Relaxed structures from a DFT study of the aqueous cleavage of the Hf-N bond of Hf(NH2)3-NHHf(NH2)3 (a cluster model of a nitrogen-rich nitride of Hf) by HF with H3O⁺; 3 further explicit waters, its parts already together

They can include metastable forms and fragments. Learned potentials proposed many of the starting structures.

The reactants' complex (1 F, 23 H, 2 Hf, 7 N and 4 O atoms, charge +1, singlet), relaxed in B3LYP-D4 in a continuum of water:
37
pbc="F F F"
N 0.178 0.443 -2.984
Hf -1.25 0.737 -0.945
N -2.427 2.293 -2.271
N -2.626 -0.684 -2.297
N -0.182 -1.183 -0.365
Hf 1.323 -1.078 1.277
N -0.74 -0.931 2.425
N 2.134 -1.221 3.506
N 1.299 1.155 2.008
F 2.492 1.535 -1.643
O 1.748 -3.025 1.318
O 0.186 2.096 -0.489
O 2.676 -0.417 0.013
O -2.338 0.763 0.583
H 0.261 -0.506 -3.355
H 1.122 0.743 -2.687
H -3.439 2.131 -2.289
H -2.297 3.242 -1.906
H -2.425 -1.677 -2.148
H -2.523 -0.523 -3.304
H 0.301 -1.584 -1.174
H -1.393 -0.32 1.892
H -1.19 -1.848 2.499
H 1.86 -2.106 3.945
H 3.16 -1.214 3.507
H 0.771 1.384 2.853
H 2.065 -3.673 1.959
H 2.655 0.36 -0.626
H 2.241 1.532 2.137
H 1.844 -0.476 4.146
H -0.689 -0.562 3.378
H -2.122 2.319 -3.249
H 0.872 1.677 1.219
H -0.08 1.035 -3.778
H -3.622 -0.563 -2.088
H -0.911 -1.862 -0.122
H 1.064 2.009 -0.945

The products' complex (1 F, 23 H, 2 Hf, 7 N and 4 O atoms, charge +1, singlet), relaxed in B3LYP-D4 in a continuum of water:
37
pbc="F F F"
N 2.536 -2.123 -1.857
Hf 2.12 -0.45 -0.27
N 0.396 -1.988 0.298
N 3.374 -1.997 1.262
N 1.464 0.446 1.76
Hf -2.526 0.889 0.796
N -0.837 2.428 0.115
N -3.88 2.335 -0.807
N -1.856 0.002 -1.29
F -3.041 2.31 2.141
O -4.202 -0.286 0.818
O 0.992 0.615 -1.31
O -1.301 -0.184 1.75
O 3.966 0.385 -0.429
H 3.236 -1.817 -2.539
H 2.884 -3.003 -1.462
H -0.317 -1.455 0.843
H 0.665 -2.798 0.862
H 2.803 -2.559 1.899
H 3.964 -2.662 0.752
H 0.432 0.296 1.866
H -1.141 3.201 -0.482
H -0.394 2.858 0.933
H -3.351 3.039 -1.329
H -4.38 1.781 -1.507
H -0.832 0.136 -1.412
H -2.313 0.411 -2.108
H 1.696 -2.36 -2.394
H -2.037 -1.005 -1.335
H -4.596 2.848 -0.287
H -0.094 1.918 -0.398
H -0.084 -2.362 -0.525
H 1.917 0.054 2.589
H -5.039 -0.07 0.386
H 4.012 -1.457 1.853
H 1.628 1.457 1.793
H 4.135 1.165 -0.975

An intermediate (1 F, 23 H, 2 Hf, 7 N and 4 O atoms, charge +1, singlet), relaxed in B3LYP-D4 in a continuum of water:
37
pbc="F F F"
N -2.948 -0.43 -0.431
Hf -1.325 0.9 -1.764
N -3.097 2.49 -1.931
N -1.328 1.958 0.377
N -0.076 -0.876 -1.158
Hf 1.096 -1.021 0.795
N 3.368 -0.766 1.616
N 1.241 -2.316 2.81
N 2.24 0.548 -0.593
F -0.823 -1.541 1.307
O 1.952 -2.683 -0.039
O -2.111 0.09 -3.468
O 0.784 0.653 1.962
O 0.148 1.931 -2.284
H -3.372 -1.186 -0.974
H -3.722 0.085 -0.004
H -2.905 3.39 -1.482
H -3.301 2.695 -2.913
H -0.6 1.549 0.99
H -2.208 1.914 0.898
H 0.583 -1.005 -1.932
H 3.645 -1.429 2.344
H 4.048 -0.889 0.86
H 2.044 -2.944 2.891
H 1.245 -1.725 3.647
H 1.58 1.094 -1.175
H 2.702 -3.189 0.297
H 1.443 1.313 2.209
H 2.795 1.228 -0.068
H 0.403 -2.898 2.875
H 3.54 0.165 2.005
H -3.975 2.15 -1.525
H 2.888 0.092 -1.242
H -2.421 -0.875 0.332
H -1.099 2.95 0.283
H -0.66 -1.716 -1.167
H -1.773 0.293 -4.35
